Relaxed point defects in SbAs2P2In5 (C2)

Each is one defect in a periodic cell, named by the atoms that it adds and removes. Nearby atoms may have rearranged, and its site needn't be the most stable one. Unless it was free, the lattice is the bulk crystal's, which may come from another functional.

One Sb vacancy (As10In25P10Sb4, charge -1), relaxed in r2SCAN+rVV10:
49
Lattice="-6.7817 0 6.8025 -6.7966 0 -6.8172 -6.7892 -15.23 -0.0074" pbc="T T T"
As -9.552 -9.156 -5.407
As -9.307 -2.786 -5.408
In -7.077 -1.143 -4.832
P -12.221 -12.231 -4.103
P -5.447 -3.041 -4.103
P -12.166 -6.051 -4.022
In -10.178 -10.818 -3.421
In -10.198 -4.411 -3.406
P -14.92 -15.2 -2.781
P -8.223 -6.047 -2.804
In -12.888 -13.754 -2.16
In -12.943 -7.754 -2.187
In -6.158 -4.638 -2.211
As -10.832 -9.166 -1.438
As -11.075 -2.78 -1.411
As -4.026 -0.026 -1.434
As -17.774 -12.443 -1.263
In -8.452 -14.093 -0.986
In -8.9 -7.463 -0.779
In -8.919 -1.384 -0.776
In -15.823 -10.642 -0.738
Sb -13.572 -12.132 -0.03
Sb -6.79 -9.144 -0.018
Sb -13.577 -6.11 -0.014
Sb -6.788 -3.04 -0.005
In -11.323 -10.649 0.703
In -11.459 -4.383 0.668
In -4.653 -1.377 0.747
In -4.697 -7.456 0.762
In -18.686 -14.098 0.925
As -9.362 -12.447 1.205
As -9.515 -6.056 1.388
As -9.537 -0.036 1.408
In -14.242 -13.768 2.094
In -7.499 -10.823 2.139
In -14.227 -7.745 2.161
In -7.43 -4.628 2.205
P -12.216 -15.203 2.741
P -12.141 -9.22 2.727
In -10.169 -13.76 3.381
In -10.186 -7.681 3.392
In -10.181 -1.688 3.391
P -14.907 -12.23 4.028
P -8.224 -9.225 4.036
P -8.139 -3.041 4.1
In -12.847 -10.818 4.629
In -6.51 -1.123 4.819
As -10.838 -6.053 5.399
In -8.901 -4.38 6.131

One Sb vacancy (As10In25P10Sb4, charge -2, atomic moments summing to 0.5 μB), relaxed in r2SCAN+rVV10:
49
Lattice="-6.7817 0 6.8025 -6.7966 0 -6.8172 -6.7892 -15.23 -0.0074" pbc="T T T"
As -9.542 -9.159 -5.411
As -9.341 -2.828 -5.414
In -7.07 -1.227 -4.933
P -12.228 -12.224 -4.084
P -12.174 -6.057 -4.035
In -10.184 -10.817 -3.424
In -10.189 -4.441 -3.406
P -8.213 -6.063 -2.796
P -8.106 -0.007 -2.824
In -12.853 -13.804 -2.163
In -12.933 -7.727 -2.183
In -6.154 -4.641 -2.199
As -10.698 -15.198 -1.404
As -10.844 -9.169 -1.436
As -11.041 -2.826 -1.418
As -17.755 -12.411 -1.288
In -8.27 -13.995 -0.87
In -8.892 -7.491 -0.78
In -8.928 -1.357 -0.782
In -15.797 -10.641 -0.747
Sb -13.576 -12.178 -0.027
Sb -6.788 -9.175 -0.014
Sb -13.58 -6.079 -0.017
Sb -6.782 -3.011 -0.012
In -11.353 -10.648 0.715
In -11.433 -4.386 0.683
In -18.877 -14.02 0.826
In -4.7 -7.479 0.764
In -4.643 -1.341 0.752
As -9.389 -12.405 1.237
As -16.443 -15.208 1.358
As -9.5 -6.075 1.378
In -14.283 -13.808 2.11
In -7.503 -10.82 2.178
In -14.23 -7.727 2.153
In -7.43 -4.621 2.186
P -12.152 -9.191 2.715
P -12.199 -3.063 2.726
P -5.457 -0.008 2.8
In -10.174 -13.782 3.381
In -10.183 -7.678 3.389
In -10.181 -1.636 3.389
P -14.912 -12.21 4.015
P -8.209 -9.193 4.052
P -8.16 -3.05 4.067
In -12.843 -10.816 4.594
In -6.509 -1.198 4.936
As -10.849 -6.075 5.406
In -8.925 -4.378 6.1

One Sb vacancy (As10In25P10Sb4, charge -4, atomic moments summing to 0.5 μB), relaxed in r2SCAN+rVV10:
49
Lattice="-6.7817 0 6.8025 -6.7966 0 -6.8172 -6.7892 -15.23 -0.0074" pbc="T T T"
As -9.536 -9.16 -5.413
As -9.411 -2.923 -5.396
In -7.139 -1.251 -5.185
P -12.212 -12.254 -4.116
P -5.44 -3.036 -4.077
P -12.195 -6.07 -4.048
In -10.188 -10.844 -3.432
In -10.193 -4.499 -3.389
P -8.121 -0.068 -2.902
P -8.195 -6.08 -2.776
In -12.871 -13.867 -2.215
In -12.915 -7.699 -2.178
In -6.139 -4.615 -2.204
As -10.685 -15.163 -1.387
As -10.848 -9.171 -1.443
As -11.001 -2.891 -1.419
As -17.688 -12.321 -1.345
In -15.743 -10.615 -0.769
In -8.885 -7.514 -0.767
In -8.944 -1.325 -0.786
In -8.196 -13.957 -0.711
Sb -13.575 -12.227 -0.034
Sb -6.781 -9.208 -0.016
Sb -13.583 -6.054 -0.013
Sb -6.786 -2.987 -0.009
In -18.949 -13.975 0.626
In -11.39 -10.639 0.722
In -11.416 -4.376 0.718
In -4.704 -7.497 0.758
In -4.637 -1.319 0.774
As -9.428 -12.342 1.268
As -16.467 -15.166 1.356
As -9.488 -6.084 1.385
In -14.272 -13.855 2.159
In -7.483 -10.838 2.206
In -14.242 -7.703 2.155
In -7.442 -4.581 2.207
P -12.178 -9.159 2.7
P -5.448 -0.052 2.881
In -10.168 -13.796 3.375
In -10.179 -7.687 3.382
In -10.185 -1.605 3.394
P -14.926 -12.219 4.042
P -8.17 -9.159 4.045
P -8.14 -3.006 4.089
In -12.849 -10.823 4.554
In -6.453 -1.19 5.206
As -10.858 -6.097 5.398
In -8.95 -4.374 6.073

One In vacancy (As10In24P10Sb5, charge -3), loosely relaxed in r2SCAN+rVV10:
49
Lattice="-6.7817 0 6.8025 -6.7966 0 -6.8172 -6.7892 -15.23 -0.0074" pbc="T T T"
As -9.537 -9.2 -5.422
As -9.5 -2.999 -5.41
In -7.409 -1.45 -4.759
P -12.163 -12.411 -4.312
P -12.197 -6.103 -4.058
P -5.43 -3.021 -4.056
In -10.287 -10.902 -3.471
In -10.182 -4.607 -3.402
P -14.964 -15.221 -2.766
P -8.171 -6.108 -2.779
In -12.884 -13.736 -2.264
In -12.918 -7.738 -2.182
In -6.132 -4.63 -2.196
As -10.838 -9.183 -1.461
As -10.807 -15.212 -1.418
As -10.848 -2.993 -1.417
As -17.758 -12.385 -1.191
In -15.806 -10.655 -0.824
In -8.893 -7.519 -0.756
In -8.724 -13.688 -0.719
In -8.949 -1.251 -0.644
Sb -13.605 -12.216 -0.014
Sb -6.792 -9.197 -0.019
Sb -13.583 -6.098 -0.009
Sb -6.82 -3.006 -0.016
Sb -19.907 -14.917 0.119
In -11.468 -10.58 0.712
In -4.683 -7.528 0.741
In -11.469 -4.397 0.728
In -4.681 -1.353 0.746
As -16.629 -15.013 1.349
As -9.504 -12.206 1.383
As -9.517 -6.08 1.394
In -14.36 -13.902 2.142
In -7.366 -10.863 2.211
In -14.263 -7.755 2.16
In -7.434 -4.626 2.18
P -12.195 -9.17 2.74
P -5.428 -0.002 2.779
In -10.143 -1.525 3.306
In -10.169 -7.72 3.381
In -10.215 -13.699 3.471
P -14.95 -12.213 4.025
P -8.161 -9.186 4.029
P -8.152 -3.019 4.051
In -12.821 -10.861 4.605
In -6.174 -1.482 4.777
As -10.843 -6.093 5.387
In -8.904 -4.409 6.055

One In vacancy (As10In24P10Sb5, charge -2, atomic moments summing to 0.5 μB), loosely relaxed in r2SCAN+rVV10:
49
Lattice="-6.7817 0 6.8025 -6.7966 0 -6.8172 -6.7892 -15.23 -0.0074" pbc="T T T"
As -9.554 -9.195 -5.42
As -9.465 -2.966 -5.417
In -7.355 -1.469 -4.683
P -12.183 -12.422 -4.323
P -12.195 -6.104 -4.057
P -5.401 -3.046 -4.04
In -10.313 -10.885 -3.481
In -10.167 -4.614 -3.426
P -14.954 -15.207 -2.757
P -8.176 -6.119 -2.778
In -12.856 -13.733 -2.256
In -12.934 -7.74 -2.18
In -6.14 -4.654 -2.186
As -10.856 -9.184 -1.46
As -10.755 -15.207 -1.41
As -10.82 -3.023 -1.424
As -17.793 -12.438 -1.201
In -15.824 -10.664 -0.791
In -8.9 -7.525 -0.753
In -8.73 -13.599 -0.717
In -8.935 -1.284 -0.661
Sb -13.611 -12.221 -0.022
Sb -6.801 -9.204 -0.015
Sb -13.588 -6.1 -0.006
Sb -6.798 -3.01 -0.012
Sb -19.898 -14.912 0.124
In -11.484 -10.559 0.716
In -4.697 -7.523 0.734
In -11.463 -4.417 0.726
In -4.665 -1.35 0.737
As -16.692 -15.049 1.303
As -9.522 -12.192 1.4
As -9.5 -6.075 1.399
In -14.406 -13.872 2.124
In -7.376 -10.851 2.224
In -14.266 -7.758 2.16
In -7.419 -4.617 2.192
P -12.257 -15.222 2.735
P -12.196 -9.164 2.747
In -10.132 -1.533 3.309
In -10.234 -13.722 3.449
In -10.17 -7.708 3.382
P -14.967 -12.194 4.007
P -8.187 -9.199 4.047
P -8.123 -2.991 4.067
In -12.823 -10.856 4.603
In -6.103 -1.49 4.747
As -10.837 -6.088 5.392
In -8.899 -4.402 6.053

One interstitial P atom (As10In25P11Sb5, charge +1), loosely relaxed in r2SCAN+rVV10:
51
Lattice="-6.7817 0 6.8025 -6.7966 0 -6.8172 -6.7892 -15.23 -0.0074" pbc="T T T"
As -9.523 -9.154 -5.461
In -7.436 -1.762 -4.661
P -12.235 -12.098 -3.956
In -10.17 -4.737 -3.476
In -10.161 -10.69 -3.428
P -8.079 -0.004 -2.918
P -8.142 -6.12 -2.8
In -12.949 -7.677 -2.269
In -12.843 -13.852 -2.194
In -6.176 -4.596 -2.12
As -10.871 -9.08 -1.486
As -10.857 -3.172 -1.46
As -4.025 -0.06 -1.38
In -9.348 -1.076 -0.967
In -8.875 -13.598 -0.893
In -15.636 -10.579 -0.772
In -8.894 -7.498 -0.8
Sb -6.758 -9.149 -0.085
Sb -7.044 -2.846 -0.1
Sb -13.539 -12.248 -0.042
Sb -13.578 -6.129 -0.045
In -11.512 -10.468 0.641
In -4.664 -7.499 0.687
In -11.443 -4.528 0.727
In -4.731 -1.51 0.753
In -18.248 -13.475 0.916
As -9.442 -12.03 1.143
As -16.343 -15.205 1.419
As -9.497 -6.157 1.366
As -2.739 -3.107 1.357
In -7.443 -4.656 1.993
In -14.243 -13.816 2.139
In -7.423 -10.661 2.137
In -14.229 -7.734 2.14
P -12.193 -9.171 2.71
P -5.431 -6.098 2.668
P -12.178 -3.129 2.722
P -12.19 -15.193 2.852
In -9.893 -13.682 3.036
In -10.203 -7.7 3.38
In -10.222 -1.627 3.381
P -14.945 -12.178 3.949
P -8.285 -3.19 3.938
P -8.193 -9.149 4.033
In -12.896 -10.787 4.559
In -6.235 -1.942 4.607
P -11.719 -14.619 4.976
As -10.856 -12.294 5.291
As -10.899 -6.089 5.354
In -8.919 -4.522 6.017
Sb -6.777 -0.022 6.771

One interstitial P atom (As10In25P11Sb5, charge +3), loosely relaxed in r2SCAN+rVV10:
51
Lattice="-6.7817 0 6.8025 -6.7966 0 -6.8172 -6.7892 -15.23 -0.0074" pbc="T T T"
As -9.556 -9.134 -5.477
As -9.492 -3.066 -5.431
In -7.365 -1.746 -4.68
P -12.302 -12.077 -3.974
In -10.203 -4.729 -3.465
In -10.256 -10.626 -3.446
P -8.075 -0.02 -2.924
P -8.166 -6.095 -2.795
In -12.848 -13.839 -2.21
In -13.01 -7.676 -2.249
In -6.161 -4.621 -2.162
P -18.267 -14.785 -1.741
As -10.925 -9.059 -1.476
As -10.819 -3.125 -1.44
As -4.011 -0.028 -1.398
In -8.893 -13.532 -0.936
In -9.011 -1.298 -0.889
In -8.911 -7.515 -0.826
In -15.607 -10.59 -0.728
Sb -6.769 -9.15 -0.103
Sb -13.547 -12.296 -0.023
Sb -13.62 -6.097 -0.043
Sb -6.851 -2.911 -0.016
In -11.578 -10.437 0.639
In -4.692 -7.482 0.67
In -11.459 -4.533 0.704
In -4.613 -1.423 0.78
In -18.219 -13.477 0.977
As -9.492 -12.004 1.108
As -9.521 -6.174 1.34
As -9.531 -0.021 1.373
In -7.473 -4.724 2.023
In -7.486 -10.628 2.111
In -14.253 -7.706 2.139
In -14.302 -13.781 2.193
P -12.226 -9.155 2.717
P -5.45 -6.12 2.683
P -12.15 -3.125 2.717
P -12.235 -15.164 2.992
In -9.818 -13.63 3.018
In -10.233 -7.688 3.376
In -10.211 -1.619 3.37
P -15.037 -12.107 3.918
P -8.307 -3.211 3.926
P -8.255 -9.17 4.041
In -12.962 -10.786 4.533
In -6.235 -2.019 4.538
As -10.929 -12.392 5.233
As -10.9 -6.081 5.348
In -8.956 -4.488 6.032
Sb -13.536 -15.203 6.642

One interstitial P atom (As10In25P11Sb5, charge -1), loosely relaxed in r2SCAN+rVV10:
51
Lattice="-6.7817 0 6.8025 -6.7966 0 -6.8172 -6.7892 -15.23 -0.0074" pbc="T T T"
As -9.501 -3.201 -5.498
As -9.533 -9.065 -5.332
In -7.543 -1.579 -4.771
P -12.199 -12.25 -4.107
P -12.218 -6.066 -4.086
P -5.5 -3.047 -4.052
In -10.26 -10.724 -3.415
In -10.149 -4.683 -3.416
P -15.048 -15.19 -2.885
P -8.248 -12.111 -2.821
P -14.915 -9.169 -2.765
P -8.139 -6.136 -2.764
In -12.943 -13.877 -2.265
In -12.911 -7.679 -2.235
In -6.146 -4.648 -2.171
As -10.881 -9.118 -1.444
As -4.063 -0.023 -1.416
As -17.511 -12.018 -1.316
As -10.802 -3.306 -1.254
In -8.821 -13.647 -0.869
In -9.062 -1.365 -0.899
In -8.902 -7.529 -0.777
In -15.605 -10.4 -0.644
Sb -13.552 -12.191 -0.11
Sb -6.927 -3.024 -0.07
Sb -6.764 -9.148 -0.027
Sb -13.543 -6.185 0.009
In -4.683 -1.573 0.637
In -18.231 -13.613 0.655
In -11.449 -10.561 0.68
In -4.694 -7.473 0.737
In -11.446 -4.58 0.904
As -9.401 -12.119 1.224
As -9.512 -6.245 1.433
As -9.517 -0.047 1.366
In -14.32 -13.697 2.075
In -7.499 -4.702 2.092
In -7.388 -10.74 2.157
In -14.192 -7.749 2.215
P -12.188 -9.248 2.741
P -4.667 -0.947 3.047
In -10.099 -13.434 3.341
In -10.179 -7.821 3.415
In -10.234 -1.632 3.38
P -12.431 -14.317 3.572
P -8.331 -3.244 4.013
In -12.897 -10.835 4.631
In -6.17 -2.132 4.64
As -10.897 -6.174 5.347
In -8.908 -4.641 6.05
Sb -6.693 -0.112 6.601

One interstitial P atom (As10In25P11Sb5, charge -3), loosely relaxed in r2SCAN+rVV10:
51
Lattice="-6.7817 0 6.8025 -6.7966 0 -6.8172 -6.7892 -15.23 -0.0074" pbc="T T T"
As -9.513 -9.18 -5.436
In -7.413 -1.728 -4.523
P -12.226 -12.201 -4.069
In -10.252 -4.771 -3.776
P -5.587 -3.289 -3.707
In -10.204 -10.758 -3.417
P -8.317 -6.223 -2.853
P -8.195 -0.05 -2.685
P -8.128 -12.018 -2.634
In -12.927 -13.844 -2.191
In -12.959 -7.67 -2.169
In -6.425 -4.785 -1.969
As -10.732 -3.306 -1.795
As -4.033 -0.012 -1.535
As -10.879 -9.112 -1.447
As -4.161 -6.086 -1.4
In -8.826 -13.669 -0.791
In -15.69 -10.562 -0.795
In -9.005 -7.432 -0.755
In -9.096 -1.361 -0.599
Sb -13.476 -12.094 -0.07
Sb -6.858 -9.08 0.01
Sb -13.605 -5.996 -0.029
Sb -13.494 -0.093 0.024
Sb -6.9 -2.993 0.098
In -11.384 -10.495 0.714
In -4.667 -7.557 0.702
In -11.502 -4.204 0.726
In -4.717 -1.332 0.658
In -18.091 -13.678 0.797
P -11.168 -1.713 0.819
As -2.746 -2.997 1.252
As -9.497 -12.207 1.358
As -9.624 -6.019 1.379
As -15.875 -14.85 1.568
In -14.213 -7.719 2.098
In -7.461 -10.753 2.168
In -7.51 -4.667 2.196
In -13.945 -13.445 2.311
P -12.127 -15.201 2.749
P -12.178 -9.139 2.733
P -5.515 -6.207 2.655
In -10.211 -1.611 3.151
In -10.111 -13.794 3.395
In -10.217 -7.625 3.384
P -8.206 -9.117 4.024
P -8.188 -3.004 3.99
In -5.991 -1.73 4.588
In -12.852 -10.652 4.688
As -10.851 -12.2 5.399
In -8.967 -4.4 5.941

One interstitial P atom (As10In25P11Sb5, charge +2, atomic moments summing to 0.5 μB), relaxed in r2SCAN+rVV10:
51
Lattice="-6.7817 0 6.8025 -6.7966 0 -6.8172 -6.7892 -15.23 -0.0074" pbc="T T T"
As -9.548 -9.144 -5.476
As -9.511 -3.082 -5.44
In -7.4 -1.739 -4.675
P -12.269 -12.091 -3.969
In -10.191 -4.727 -3.466
In -10.218 -10.652 -3.441
P -8.075 -0.014 -2.911
P -8.161 -6.11 -2.803
In -12.983 -7.679 -2.256
In -12.843 -13.845 -2.205
In -6.168 -4.617 -2.161
As -10.9 -9.07 -1.479
As -10.837 -3.141 -1.45
As -4.017 -0.041 -1.391
In -8.886 -13.56 -0.916
In -9.105 -1.239 -0.895
In -15.633 -10.589 -0.758
In -8.905 -7.505 -0.813
Sb -6.768 -9.149 -0.095
Sb -13.553 -12.274 -0.037
Sb -13.601 -6.11 -0.045
Sb -6.917 -2.904 -0.049
In -11.554 -10.456 0.639
In -4.685 -7.487 0.675
In -11.45 -4.528 0.711
In -4.661 -1.454 0.773
In -18.235 -13.477 0.939
As -9.474 -12.019 1.127
As -16.33 -15.226 1.394
As -9.512 -6.165 1.354
In -7.461 -4.699 2.026
In -7.458 -10.65 2.12
In -14.249 -7.722 2.133
In -14.274 -13.796 2.171
P -12.215 -9.161 2.71
P -5.439 -6.112 2.679
P -12.167 -3.122 2.711
P -12.212 -15.172 2.923
In -9.853 -13.666 3.025
In -10.219 -7.697 3.376
In -10.216 -1.623 3.375
P -15 -12.137 3.93
P -8.294 -3.196 3.937
P -8.225 -9.163 4.032
In -12.94 -10.78 4.54
In -6.242 -1.967 4.595
P -11.566 -14.695 5.02
As -10.903 -12.336 5.26
As -10.899 -6.085 5.346
In -8.94 -4.503 6.028
Sb -13.553 -15.218 6.703

One interstitial P atom (As10In25P11Sb5, charge -2, atomic moments summing to 0.6 μB), loosely relaxed in r2SCAN+rVV10:
51
Lattice="-6.7817 0 6.8025 -6.7966 0 -6.8172 -6.7892 -15.23 -0.0074" pbc="T T T"
As -9.528 -9.18 -5.435
In -7.451 -1.72 -4.545
P -12.258 -12.146 -4.056
P -5.578 -3.243 -3.773
In -10.322 -4.78 -3.677
In -10.201 -10.755 -3.41
P -8.34 -6.224 -2.85
P -8.145 -12.083 -2.661
P -8.18 -0.027 -2.726
In -12.91 -13.828 -2.216
In -12.963 -7.686 -2.177
In -6.414 -4.796 -2.058
As -10.726 -3.228 -1.715
As -10.8 -15.212 -1.509
As -10.892 -9.129 -1.439
As -4.16 -6.08 -1.412
In -15.702 -10.562 -0.788
In -9.002 -7.458 -0.754
In -8.77 -13.679 -0.741
In -8.934 -1.349 -0.634
Sb -13.527 -12.153 -0.054
Sb -6.868 -9.102 -0.01
Sb -13.571 -6 -0.036
Sb -13.427 -0.113 0.04
Sb -6.821 -3.029 0.066
In -18.188 -13.499 0.74
In -11.434 -10.528 0.703
In -4.682 -7.562 0.683
In -11.449 -4.233 0.748
In -4.67 -1.355 0.658
P -10.905 -1.683 0.914
As -2.755 -3.038 1.311
As -9.513 -12.208 1.363
As -9.602 -6.04 1.383
As -16.051 -14.797 1.464
In -14.237 -7.706 2.077
In -7.504 -10.722 2.178
In -7.515 -4.655 2.186
In -13.992 -13.555 2.305
P -5.538 -6.221 2.647
P -12.2 -9.126 2.703
P -5.346 -0.004 2.743
In -10.183 -1.647 3.299
In -10.133 -13.788 3.392
In -10.23 -7.637 3.39
P -8.22 -9.111 4.042
P -8.151 -3.022 4.03
In -12.905 -10.642 4.625
In -5.993 -1.712 4.589
As -10.881 -12.146 5.337
In -8.949 -4.427 5.986

One interstitial As atom (As11In25P10Sb5, charge +1), loosely relaxed in r2SCAN+rVV10:
51
Lattice="-6.7817 0 6.8025 -6.7966 0 -6.8172 -6.7892 -15.23 -0.0074" pbc="T T T"
As -9.525 -9.156 -5.459
As -9.517 -3.13 -5.466
In -7.439 -1.761 -4.644
P -12.242 -12.087 -3.941
In -10.174 -4.732 -3.467
In -10.163 -10.681 -3.419
P -8.073 -0.002 -2.904
P -8.148 -6.125 -2.807
In -12.951 -7.679 -2.273
In -12.835 -13.858 -2.189
In -6.183 -4.608 -2.12
As -10.871 -9.073 -1.483
As -10.865 -3.166 -1.451
As -4.006 -0.061 -1.409
In -9.414 -1.023 -0.979
In -8.862 -13.603 -0.883
In -15.626 -10.567 -0.772
In -8.896 -7.491 -0.8
Sb -6.757 -9.139 -0.087
Sb -7.085 -2.855 -0.124
Sb -13.535 -12.237 -0.05
Sb -13.559 -6.141 -0.042
Sb -13.57 -0.026 -0.02
In -11.507 -10.461 0.643
In -4.714 -1.597 0.64
In -4.662 -7.497 0.688
In -11.434 -4.528 0.733
In -18.247 -13.474 0.947
As -9.44 -12.024 1.144
As -16.346 -15.206 1.427
As -9.491 -6.154 1.371
In -7.431 -4.653 1.991
In -14.276 -13.781 2.129
In -7.424 -10.651 2.13
In -14.233 -7.738 2.137
P -12.194 -9.17 2.712
P -5.427 -6.099 2.669
P -12.181 -3.134 2.727
As -5.394 -0.019 2.779
In -9.872 -13.665 3.051
In -10.208 -7.695 3.379
In -10.213 -1.644 3.371
P -8.285 -3.207 3.944
P -14.951 -12.169 3.962
P -8.198 -9.143 4.027
In -12.899 -10.781 4.562
In -6.254 -1.941 4.635
P -11.705 -14.579 5.032
As -10.854 -12.281 5.308
As -10.899 -6.091 5.356
In -8.901 -4.549 6.016

One interstitial As atom (As11In25P10Sb5, charge +3), relaxed in r2SCAN+rVV10:
51
Lattice="-6.7817 0 6.8025 -6.7966 0 -6.8172 -6.7892 -15.23 -0.0074" pbc="T T T"
As -9.545 -9.114 -5.428
In -7.575 -1.631 -4.579
P -12.209 -12.153 -4.051
P -12.236 -6.135 -4.066
In -10.189 -4.762 -3.521
In -10.204 -10.688 -3.442
P -14.947 -15.177 -2.798
P -8.167 -6.101 -2.781
In -12.905 -13.762 -2.225
In -12.907 -7.752 -2.2
In -6.121 -4.722 -2.178
As -10.857 -15.189 -1.389
As -10.842 -9.146 -1.415
As -10.824 -3.023 -1.363
In -9.057 -13.394 -0.797
In -8.882 -7.523 -0.783
In -8.718 -1.368 -0.792
In -15.678 -10.509 -0.744
Sb -6.878 -15.197 -0.026
Sb -13.573 -12.185 -0.036
Sb -6.778 -9.148 -0.014
Sb -13.625 -6.155 -0.032
Sb -6.712 -3.078 -0.01
In -18.293 -13.434 0.698
In -11.471 -10.511 0.742
In -4.684 -7.47 0.704
As -11.53 -1.56 0.668
In -11.439 -4.7 0.752
In -4.676 -1.352 0.755
As -16.34 -15.203 1.377
As -9.517 -12.156 1.432
As -9.443 -6.191 1.411
As -2.782 -3.052 1.4
In -14.155 -13.705 2.183
In -7.447 -10.721 2.177
In -14.244 -7.745 2.17
In -7.447 -4.694 2.151
P -12.131 -2.987 2.669
P -12.194 -15.215 2.752
P -12.198 -9.151 2.755
In -10.186 -13.763 3.404
In -10.165 -7.754 3.408
In -10.062 -1.576 3.534
P -14.961 -12.149 4.006
P -8.125 -3.104 4.042
P -8.154 -9.162 4.052
In -6.148 -1.615 4.543
In -12.897 -10.739 4.615
As -10.811 -6.093 5.349
As -10.822 -12.148 5.36
In -8.891 -4.456 6.07

One interstitial As atom (As11In25P10Sb5, charge -1), loosely relaxed in r2SCAN+rVV10:
51
Lattice="-6.7817 0 6.8025 -6.7966 0 -6.8172 -6.7892 -15.23 -0.0074" pbc="T T T"
As -9.516 -9.183 -5.421
As -9.481 -3.035 -5.409
In -7.374 -1.625 -4.648
P -12.353 -11.995 -4.055
P -12.205 -6.169 -4.115
P -5.487 -3.199 -3.939
In -10.206 -4.727 -3.512
In -10.194 -10.752 -3.395
P -8.233 -6.187 -2.787
P -8.121 -0.002 -2.804
In -12.808 -13.829 -2.329
In -12.89 -7.699 -2.195
In -6.238 -4.778 -2.135
As -10.763 -3.161 -1.528
As -3.964 -0.054 -1.506
As -10.846 -9.135 -1.404
In -8.749 -1.52 -0.859
In -8.809 -13.615 -0.813
In -15.633 -10.522 -0.782
In -8.942 -7.469 -0.724
Sb -13.524 -12.224 -0.126
Sb -20.212 -15.168 0.004
Sb -6.822 -9.102 0.016
Sb -13.542 -6.103 -0.005
Sb -6.657 -3.089 0.035
In -18.278 -13.168 0.632
In -11.485 -10.55 0.718
In -4.65 -7.538 0.709
In -11.462 -4.363 0.731
In -4.583 -1.341 0.703
As -10.433 -1.057 1.005
As -9.535 -12.205 1.336
As -9.528 -6.037 1.406
In -14.122 -13.705 2.14
In -14.241 -7.731 2.132
In -7.609 -10.65 2.207
In -7.418 -4.675 2.185
As -16.602 -14.291 2.265
P -12.183 -9.11 2.71
P -5.384 -0.021 2.746
In -10.148 -13.808 3.349
In -10.208 -7.628 3.394
In -10.085 -1.913 3.432
P -14.886 -12.094 4.045
P -8.2 -9.038 4.068
P -8 -3.133 4.134
In -12.923 -10.624 4.608
In -5.993 -1.608 4.665
As -10.812 -12.047 5.218
As -10.856 -6.082 5.406
In -8.875 -4.477 6.105

One interstitial As atom (As11In25P10Sb5, charge -3), loosely relaxed in r2SCAN+rVV10:
51
Lattice="-6.7817 0 6.8025 -6.7966 0 -6.8172 -6.7892 -15.23 -0.0074" pbc="T T T"
In -7.313 -1.698 -4.612
P -12.224 -12.245 -4.101
In -10.229 -4.751 -3.72
P -5.544 -3.312 -3.69
In -10.224 -10.765 -3.471
P -8.311 -6.236 -2.834
P -8.127 -11.977 -2.686
P -8.175 -0.075 -2.729
In -12.96 -13.84 -2.2
In -12.953 -7.677 -2.168
In -6.405 -4.819 -1.966
As -10.746 -3.281 -1.73
As -10.874 -9.131 -1.468
As -4.081 -0.013 -1.531
As -17.645 -12.25 -1.402
As -4.142 -6.107 -1.398
In -9.011 -13.518 -0.858
In -15.696 -10.594 -0.796
In -8.994 -7.467 -0.749
In -9.069 -1.332 -0.607
Sb -6.958 -15.163 -0.073
Sb -13.486 -12.115 -0.054
Sb -6.832 -9.092 0.015
Sb -13.595 -6.013 -0.018
Sb -6.884 -3 0.085
In -11.424 -10.47 0.705
In -4.657 -7.547 0.716
In -4.678 -1.36 0.674
In -18.14 -13.806 0.779
In -11.496 -4.224 0.76
As -11.311 -1.56 0.825
As -16.293 -9.18 1.347
As -2.696 -3.011 1.278
As -9.536 -12.165 1.373
As -9.597 -6.034 1.38
As -15.817 -14.849 1.571
In -14.218 -7.728 2.11
In -7.447 -10.771 2.159
In -7.484 -4.667 2.193
In -13.881 -13.479 2.344
P -12.175 -9.132 2.745
P -5.488 -6.194 2.674
P -5.293 -0.004 2.776
In -10.157 -1.591 3.175
In -10.086 -13.802 3.389
In -10.191 -7.641 3.384
P -8.189 -9.145 4.026
P -8.167 -3.023 4.005
In -12.825 -10.668 4.692
In -6.024 -1.682 4.657
In -8.964 -4.419 5.955

One interstitial As atom (As11In25P10Sb5, charge +2, atomic moments summing to 0.5 μB), loosely relaxed in r2SCAN+rVV10:
51
Lattice="-6.7817 0 6.8025 -6.7966 0 -6.8172 -6.7892 -15.23 -0.0074" pbc="T T T"
As -9.546 -9.143 -5.475
As -9.497 -3.107 -5.451
In -7.404 -1.745 -4.669
P -12.274 -12.074 -3.949
In -10.193 -4.727 -3.464
In -10.219 -10.637 -3.431
P -8.073 -0.01 -2.916
P -8.163 -6.115 -2.808
In -12.982 -7.676 -2.26
In -12.843 -13.851 -2.204
In -6.178 -4.619 -2.161
P -18.333 -14.679 -1.728
As -10.9 -9.057 -1.475
As -10.838 -3.149 -1.44
As -4.003 -0.038 -1.417
In -8.876 -13.561 -0.911
In -9.154 -1.196 -0.911
In -15.625 -10.578 -0.759
In -8.901 -7.497 -0.81
Sb -6.765 -9.146 -0.093
Sb -6.958 -2.903 -0.073
Sb -13.548 -12.262 -0.049
Sb -13.588 -6.122 -0.042
In -11.548 -10.452 0.637
In -4.682 -7.487 0.678
In -11.442 -4.533 0.721
In -4.647 -1.528 0.675
In -18.234 -13.464 0.973
As -9.468 -12.014 1.126
As -16.338 -15.222 1.399
As -9.503 -6.163 1.36
In -7.452 -4.688 2.023
In -7.46 -10.642 2.12
In -14.246 -7.729 2.135
In -14.314 -13.752 2.155
P -12.211 -9.167 2.711
P -5.438 -6.108 2.677
P -12.166 -3.123 2.714
As -12.214 -15.213 2.858
In -9.851 -13.657 3.025
In -10.222 -7.695 3.374
In -10.208 -1.632 3.368
P -15.006 -12.122 3.943
P -8.297 -3.21 3.947
P -8.227 -9.155 4.031
In -12.933 -10.781 4.547
In -6.254 -1.985 4.635
As -10.896 -12.333 5.278
As -10.91 -6.09 5.346
In -8.934 -4.536 6.023
Sb -13.547 -15.218 6.723
